Relaxed crystal structures

InGeTe3 (P-31m), relaxed in r2SCAN+rVV10:
{"group": "P-31m", "cell": {"a": 7.145, "c": 7.215}, "sites": [["In", "2c", "1/3", "2/3", 0], ["Ge", "2e", 0, 0, 0.1667], ["Te", "6k", 0.3468, 0, 0.2639]]}

BaTe3 (P-421m), relaxed in r2SCAN+rVV10:
{"group": "P-42_1m", "cell": {"a": 7.967, "c": 4.415}, "sites": [["Ba", "2a", 0, 0, 0], ["Te", "2c", 0, 0.5, 0.1175], ["Te", "4e", 0.2001, 0.7001, 0.4961]]}

InGeTe3 (R-3), relaxed in r2SCAN+rVV10:
{"group": "R-3", "cell": {"a": 7.144, "c": 21.592}, "sites": [["In", "6c", 0, 0, 0.3336], ["Ge", "6c", 0, 0, 0.0558], ["Te", "18f", 0.348, 0.0012, 0.088]]}

GeSb2Te4 (R-3m), relaxed in r2SCAN+rVV10:
{"group": "R-3m", "cell": {"a": 4.26, "c": 41.383}, "sites": [["Ge", "3a", 0, 0, 0], ["Sb", "6c", 0, 0, 0.4224], ["Te", "6c", 0, 0, 0.1302], ["Te", "6c", 0, 0, 0.2928]]}
